Relaxed structures from a DFT study of one Co atom on free-standing pristine monolayer 1H-WSe2, at 2% biaxial tension

They can include metastable forms and reference structures, such as a clean host or a free molecule. Learned potentials proposed many of the starting structures, and made any amorphous part.

A slab (1 Co, 54 Se and 27 W atoms, net moment 1 μB), relaxed in r2SCAN+rVV10:
82
Lattice="15.1432 8.743 0 -15.1432 8.743 0 0 0 17" pbc="T T F"
Se -1.687 0.973 6.021
Se 1.683 0.973 6.022
Se -6.736 3.888 6.022
Se -3.373 3.886 6.021
Se -0.002 3.886 6.021
Se 3.368 3.886 6.02
Se 6.732 3.888 6.021
Se -11.78 6.8 6.021
Se -8.418 6.803 6.023
Se -5.051 6.801 6.021
Se -1.686 6.796 6.024
Se 1.681 6.797 6.023
Se 5.047 6.801 6.021
Se 8.413 6.803 6.023
Se 11.775 6.8 6.02
Se -10.095 9.719 6.02
Se -6.731 9.715 6.021
Se -3.367 9.712 6.021
Se -0.002 9.71 6.022
Se 3.363 9.713 6.021
Se 6.726 9.715 6.021
Se 10.09 9.719 6.02
Se -5.046 12.63 6.023
Se -1.683 12.624 6.021
Se 1.678 12.624 6.021
Se 5.042 12.63 6.024
Se -0.002 15.54 6.022
W -3.376 1.947 7.658
W -0.002 1.946 7.663
W 3.371 1.947 7.658
W -8.418 4.859 7.665
W -5.053 4.86 7.665
W -1.687 4.853 7.666
W 1.683 4.853 7.666
W 5.049 4.86 7.664
W 8.413 4.859 7.665
W -13.46 7.77 7.663
W -10.1 7.776 7.666
W -6.733 7.773 7.665
W -3.369 7.77 7.665
W -0.002 7.768 7.665
W 3.364 7.771 7.665
W 6.728 7.773 7.665
W 10.096 7.776 7.666
W 13.455 7.77 7.662
W -8.411 10.687 7.664
W -5.048 10.685 7.665
W -1.685 10.682 7.665
W 1.681 10.682 7.665
W 5.044 10.686 7.665
W 8.407 10.687 7.665
W -3.363 13.6 7.666
W -0.002 13.591 7.659
W 3.358 13.601 7.666
Se -1.662 0.958 9.324
Se 1.657 0.958 9.326
Se -6.736 3.888 9.308
Se -3.373 3.886 9.309
Se -0.002 3.885 9.312
Se 3.368 3.887 9.309
Se 6.732 3.888 9.307
Se -11.78 6.8 9.313
Se -8.417 6.802 9.307
Se -5.051 6.801 9.309
Se -1.686 6.797 9.307
Se 1.681 6.797 9.307
Se 5.047 6.801 9.308
Se 8.413 6.802 9.307
Se 11.776 6.8 9.312
Se -10.094 9.719 9.309
Se -6.731 9.715 9.308
Se -3.368 9.712 9.309
Se -0.002 9.71 9.308
Se 3.364 9.712 9.309
Se 6.726 9.715 9.309
Se 10.09 9.718 9.309
Se -5.047 12.629 9.307
Se -1.683 12.624 9.309
Se 1.678 12.624 9.309
Se 5.043 12.629 9.307
Se -0.002 15.57 9.324
Co 15.138 8.738 10.98

A slab (1 Co, 54 Se and 27 W atoms, net moment 3 μB), relaxed in r2SCAN+rVV10:
82
Lattice="15.1432 8.743 0 -15.1432 8.743 0 0 0 17" pbc="T T F"
Se 1.685 0.973 6.395
Se -3.365 3.878 6.39
Se 0.002 3.883 6.388
Se 3.367 3.884 6.38
Se 6.735 3.888 6.379
Se -11.788 6.805 6.39
Se -8.415 6.797 6.375
Se -5.048 6.799 6.374
Se -1.683 6.794 6.379
Se 1.682 6.802 6.374
Se 5.048 6.8 6.374
Se 8.419 6.802 6.39
Se -10.098 9.717 6.382
Se -6.733 9.713 6.374
Se -3.363 9.712 6.38
Se -0.004 9.715 6.382
Se 3.366 9.717 6.375
Se 6.735 9.717 6.382
Se 10.101 9.711 6.399
Se 13.467 9.703 6.434
Se -5.045 12.628 6.388
Se -1.684 12.625 6.395
Se 1.673 12.634 6.39
Se 5.04 12.632 6.382
Se 8.412 12.622 6.382
Se -3.353 15.543 6.434
Se -0.028 15.559 6.459
W 3.368 1.948 8.033
W 0.028 1.954 8.048
W -8.415 4.858 8.021
W -5.053 4.862 8.022
W -1.682 4.858 8.03
W 1.689 4.865 8.022
W 5.05 4.859 8.02
W 8.412 4.855 8.03
W -13.44 7.801 8.048
W -10.09 7.771 8.022
W -6.732 7.77 8.017
W -3.366 7.768 8.02
W 0 7.769 8.02
W 3.365 7.773 8.017
W 6.723 7.772 8.022
W 10.084 7.779 8.049
W -8.411 10.686 8.02
W -5.052 10.675 8.021
W -1.686 10.68 8.033
W 1.685 10.68 8.022
W 5.046 10.686 8.021
W 8.413 10.685 8.035
W 11.765 10.691 8.049
W -3.362 13.569 8.048
W -0.015 13.567 8.048
W 3.36 13.602 8.031
W 13.424 7.792 8.091
Se 1.701 0.985 9.696
Se -6.734 3.891 9.668
Se -3.377 3.907 9.673
Se 0.015 3.912 9.675
Se 3.371 3.896 9.667
Se 6.727 3.884 9.666
Se -11.756 6.803 9.675
Se -8.409 6.799 9.664
Se -5.052 6.803 9.663
Se -1.683 6.803 9.666
Se 1.686 6.806 9.663
Se 5.042 6.801 9.663
Se 8.388 6.799 9.673
Se -10.087 9.715 9.666
Se -6.735 9.707 9.663
Se -3.371 9.703 9.667
Se 0.003 9.705 9.666
Se 3.367 9.71 9.664
Se 6.723 9.714 9.668
Se 10.087 9.719 9.694
Se -5.064 12.602 9.675
Se -1.686 12.605 9.696
Se 1.691 12.607 9.675
Se 5.048 12.628 9.666
Se -1.668 1.104 9.769
Se -3.473 15.463 9.769
Se 0.098 15.486 9.757
Co 13.424 7.792 10.626

A slab (1 Co, 54 Se and 27 W atoms, net moment 1 μB), relaxed in r2SCAN+rVV10:
82
Lattice="15.1432 8.743 0 -15.1432 8.743 0 0 0 17" pbc="T T F"
Se -1.643 0.965 6.447
Se -6.707 3.877 6.382
Se -3.343 3.873 6.396
Se 0.019 3.864 6.429
Se 3.382 3.873 6.396
Se -8.399 6.791 6.381
Se -5.03 6.785 6.381
Se -1.663 6.784 6.388
Se 1.702 6.784 6.388
Se 5.069 6.785 6.381
Se 8.438 6.791 6.381
Se -13.462 9.708 6.447
Se -10.084 9.706 6.389
Se -6.713 9.701 6.374
Se -3.346 9.703 6.374
Se 0.019 9.697 6.378
Se 3.385 9.703 6.374
Se 6.751 9.701 6.374
Se 10.123 9.706 6.389
Se -8.398 12.619 6.382
Se -5.03 12.617 6.374
Se -1.661 12.615 6.381
Se 1.699 12.615 6.381
Se 5.069 12.617 6.374
Se -3.339 15.532 6.389
Se 0.019 15.524 6.394
Se 3.378 15.532 6.389
W -3.36 1.95 8.046
W -8.395 4.845 8.021
W -5.028 4.848 8.034
W 5.067 4.848 8.034
W -1.68 4.854 8.048
W 1.719 4.854 8.048
W -10.079 7.759 8.03
W -6.712 7.761 8.021
W -3.352 7.766 8.021
W 0.02 7.761 8.029
W 3.39 7.766 8.021
W 6.751 7.761 8.02
W 10.117 7.759 8.03
W -11.744 10.694 8.046
W -8.388 10.673 8.022
W -5.029 10.674 8.017
W -1.664 10.67 8.02
W 1.703 10.67 8.02
W 5.068 10.674 8.017
W 8.427 10.673 8.022
W -6.71 13.588 8.021
W -3.349 13.58 8.022
W 0.019 13.581 8.033
W 3.388 13.58 8.022
W -1.653 16.468 8.047
W 1.692 16.468 8.048
W 0.019 1.957 8.087
Se -3.357 3.883 9.694
Se 3.396 3.883 9.694
Se -8.392 6.787 9.665
Se -5.033 6.796 9.668
Se -1.676 6.812 9.673
Se 1.715 6.812 9.673
Se 5.072 6.796 9.667
Se 8.431 6.787 9.665
Se -10.055 9.704 9.673
Se -6.707 9.702 9.663
Se -3.35 9.707 9.663
Se 0.019 9.705 9.666
Se 3.388 9.707 9.662
Se 6.746 9.702 9.663
Se 10.094 9.704 9.672
Se -8.387 12.617 9.666
Se -5.032 12.611 9.663
Se -1.668 12.606 9.667
Se 1.707 12.606 9.667
Se 5.071 12.611 9.663
Se 8.426 12.617 9.666
Se -3.357 15.506 9.675
Se 0.019 15.506 9.696
Se 3.396 15.507 9.675
Se 0.019 4.011 9.774
Se -13.343 9.633 9.76
Se 13.382 9.632 9.76
Co 0.019 1.969 10.626

A slab (1 Co, 54 Se and 27 W atoms, net moment 3 μB), relaxed in r2SCAN+rVV10:
82
Lattice="15.1432 8.743 0 -15.1432 8.743 0 0 0 17" pbc="T T F"
Se -3.362 3.883 6.815
Se 3.349 3.878 6.818
Se 6.71 3.875 6.79
Se -0.006 3.967 6.77
Se -8.399 6.791 6.794
Se -5.046 6.799 6.776
Se -1.691 6.821 6.792
Se 1.681 6.818 6.794
Se 5.035 6.796 6.777
Se 8.39 6.791 6.792
Se 11.705 6.759 6.764
Se -10.111 9.706 6.818
Se -6.742 9.707 6.777
Se -3.374 9.721 6.776
Se -0.005 9.729 6.788
Se 3.365 9.719 6.776
Se 6.731 9.705 6.776
Se 10.097 9.707 6.812
Se -5.068 12.615 6.792
Se -1.689 12.635 6.812
Se 1.681 12.635 6.815
Se 5.06 12.612 6.792
Se 8.422 12.619 6.788
Se 3.431 15.499 6.769
Se -1.676 0.967 6.974
Se 1.655 0.957 6.991
Se -0.002 15.553 6.974
W 8.388 4.844 8.431
W -5.049 4.871 8.434
W 5.037 4.868 8.436
W -6.716 7.769 8.425
W -3.379 7.788 8.424
W -0.006 7.794 8.432
W 3.37 7.787 8.425
W 6.707 7.767 8.424
W -8.41 10.672 8.436
W -5.064 10.669 8.424
W -1.702 10.682 8.434
W 1.693 10.679 8.434
W 5.054 10.667 8.424
W 8.399 10.672 8.434
W 6.746 13.586 8.432
W 3.408 1.969 8.488
W -1.678 4.9 8.458
W 1.667 4.896 8.46
W -10.071 7.74 8.46
W 10.063 7.743 8.456
W 11.72 10.713 8.482
W -0.006 13.538 8.481
W -3.407 13.588 8.456
W 3.403 13.585 8.458
W -0.011 2.226 8.564
W 13.22 7.634 8.552
W 1.921 16.365 8.564
Co 15.135 8.739 9.214
Se -3.388 3.93 10.097
Se 3.375 3.928 10.102
Se 6.717 3.879 10.075
Se -8.366 6.782 10.079
Se -5.046 6.81 10.075
Se 5.036 6.808 10.076
Se 8.36 6.783 10.077
Se -1.701 6.854 10.079
Se 1.69 6.852 10.079
Se -10.055 9.703 10.102
Se -6.73 9.702 10.075
Se -3.383 9.715 10.074
Se -0.005 9.724 10.075
Se 3.374 9.713 10.075
Se 6.721 9.7 10.074
Se 10.044 9.704 10.099
Se -5.09 12.593 10.077
Se -1.718 12.591 10.098
Se 1.709 12.589 10.097
Se 5.084 12.588 10.079
Se 8.417 12.621 10.075
Se 1.801 1.042 10.236
Se -1.81 1.06 10.23
Se -0.007 4.079 10.2
Se 11.617 6.708 10.192
Se 0.012 15.39 10.23
Se 3.528 15.442 10.2

A slab (54 Se and 27 W atoms), relaxed in r2SCAN+rVV10:
81
Lattice="15.1432 8.743 0 -15.1432 8.743 0 0 0 17" pbc="T T F"
Se -1.684 0.971 6.857
Se 1.681 0.971 6.857
Se -6.731 3.885 6.857
Se -3.366 3.886 6.857
Se -0.001 3.886 6.857
Se 3.364 3.886 6.857
Se 6.729 3.885 6.858
Se -11.778 6.8 6.857
Se -8.413 6.8 6.857
Se -5.049 6.8 6.858
Se -1.684 6.801 6.857
Se 1.681 6.801 6.857
Se 5.046 6.8 6.858
Se 8.411 6.8 6.857
Se 11.776 6.8 6.857
Se -10.097 9.714 6.857
Se -6.732 9.714 6.858
Se -3.367 9.714 6.858
Se -0.001 9.715 6.857
Se 3.364 9.714 6.857
Se 6.729 9.714 6.858
Se 10.094 9.714 6.857
Se -5.05 12.628 6.857
Se -1.684 12.629 6.857
Se 1.681 12.629 6.857
Se 5.047 12.628 6.857
Se -0.001 15.543 6.857
W -3.366 1.943 8.499
W -0.001 1.943 8.499
W 3.364 1.943 8.499
W -8.414 4.857 8.5
W -5.049 4.857 8.5
W -1.684 4.858 8.5
W 1.681 4.858 8.5
W 5.046 4.857 8.5
W 8.411 4.857 8.501
W -13.461 7.771 8.5
W -10.096 7.771 8.5
W -6.731 7.771 8.501
W -3.366 7.772 8.5
W -0.001 7.772 8.5
W 3.364 7.772 8.5
W 6.729 7.771 8.501
W 10.094 7.771 8.5
W 13.459 7.771 8.5
W -8.414 10.685 8.5
W -5.049 10.686 8.501
W -1.684 10.686 8.5
W 1.682 10.686 8.5
W 5.047 10.686 8.501
W 8.412 10.685 8.5
W -3.367 13.6 8.5
W -0.001 13.6 8.499
W 3.365 13.6 8.5
Se -1.684 0.971 10.142
Se 1.681 0.971 10.142
Se -6.731 3.885 10.143
Se -3.366 3.885 10.143
Se -0.001 3.886 10.142
Se 3.364 3.885 10.143
Se 6.729 3.885 10.143
Se -11.779 6.8 10.143
Se -8.414 6.8 10.143
Se -5.049 6.8 10.143
Se -1.684 6.8 10.143
Se 1.681 6.8 10.143
Se 5.046 6.8 10.143
Se 8.412 6.8 10.143
Se 11.777 6.8 10.143
Se -10.097 9.714 10.143
Se -6.732 9.714 10.143
Se -3.366 9.715 10.143
Se -0.001 9.715 10.143
Se 3.364 9.715 10.143
Se 6.729 9.714 10.143
Se 10.095 9.714 10.143
Se -5.049 12.629 10.143
Se -1.684 12.629 10.143
Se 1.681 12.629 10.142
Se 5.047 12.629 10.143
Se -0.001 15.543 10.142
